Relaxed surfaces of CsAg (Pm-3m)

Miller indices refer to the conventional cell with roughly a = 4.5 Å. A slab's termination, or an adsorbate's site, needn't be the most stable one. Unless it was free, the lattice is the bulk crystal's, which may come from another functional.

A (110) slab (5 Ag and 5 Cs atoms), relaxed in r2SCAN:
10
Lattice="4.4349 0 0 0 6.2719 0 0 0 28.9239" pbc="T T F"
Cs 0 3.136 8.122
Ag 2.217 0 8.356
Ag 2.217 3.136 11.235
Cs 0 0 11.363
Ag 2.217 0 14.462
Cs 0 3.136 14.462
Cs 0 0 17.56
Ag 2.217 3.136 17.689
Ag 2.217 0 20.568
Cs 0 3.136 20.802

A (211) slab (18 Ag and 18 Cs atoms), relaxed in r2SCAN with the first 16 atoms held:
36
Lattice="7.6815 0 0 0 12.5439 0 0 0 32.675" pbc="T T F"
Cs 0 3.136 13.622
Ag 3.841 3.136 13.622
Cs 0 9.408 13.622
Ag 3.841 9.408 13.622
Ag 1.28 0 15.432
Cs 5.121 0 15.432
Ag 1.28 6.272 15.432
Cs 5.121 6.272 15.432
Cs 2.561 3.136 17.243
Ag 6.401 3.136 17.243
Cs 2.561 9.408 17.243
Ag 6.401 9.408 17.243
Cs 0 0 19.053
Ag 3.841 0 19.053
Cs 0 6.272 19.053
Ag 3.841 6.272 19.053
Cs 1.378 12.542 7.586
Ag 5.376 12.541 8.593
Cs 5.121 3.275 9.857
Cs 5.118 9.266 9.861
Ag 0.994 2.416 10.225
Ag 0.991 10.127 10.229
Ag 7.174 0.001 10.783
Cs 2.111 6.269 11.636
Cs 3.12 0 11.842
Ag 5.957 6.269 11.91
Cs 4.562 3.136 20.833
Ag 1.725 9.411 20.765
Cs 5.571 9.411 21.039
Ag 0.507 3.135 21.892
Ag 6.687 0.72 22.45
Ag 6.691 5.553 22.446
Cs 2.563 6.414 22.814
Cs 2.561 12.405 22.818
Ag 2.306 3.139 24.082
Cs 6.304 3.138 25.089

A (221) slab (22 Ag and 22 Cs atoms), relaxed in r2SCAN:
44
Lattice="9.9168 0 0 -3.9667 11.9002 0 0 0 32.6414" pbc="T T F"
Ag 1.111 0.296 8.447
Cs 1.859 3.77 8.819
Cs -0.097 10.002 8.833
Ag 2.711 7.454 9.736
Ag 4.808 1.644 9.838
Cs 4.041 11.289 10.174
Cs 5.949 5.29 10.323
Ag -2.897 8.905 11.141
Ag -0.969 3.073 11.211
Cs 1.967 0.655 12.02
Cs 0.011 6.631 12.11
Ag 3.001 4.308 12.455
Ag 1.058 10.282 12.468
Cs 5.939 1.977 13.341
Cs 3.967 7.945 13.295
Ag 6.892 5.601 14.097
Ag 4.901 11.552 14.068
Cs -1.961 9.276 14.837
Cs 0.024 3.302 14.853
Ag 3.001 0.998 15.705
Ag 1.027 6.955 15.688
Cs 3.967 4.628 16.321
Cs 1.983 10.578 16.321
Ag 4.933 8.258 16.937
Ag 6.906 2.301 16.954
Cs 7.91 5.953 17.788
Cs 5.928 11.88 17.805
Ag 1.041 3.655 18.545
Ag -0.934 9.604 18.573
Cs 3.966 1.311 19.346
Cs 1.994 7.279 19.301
Ag 4.933 4.947 20.186
Ag 2.909 10.873 20.173
Cs 7.923 2.625 20.531
Cs 5.966 8.6 20.622
Ag -1.014 6.183 21.431
Ag 0.914 0.35 21.5
Cs 1.985 3.965 22.319
Cs -0.074 9.867 22.467
Ag 3.125 7.612 22.803
Ag 5.223 1.802 22.906
Cs 6.074 5.486 23.822
Cs 4.064 11.154 23.808
Ag 6.822 8.96 24.195
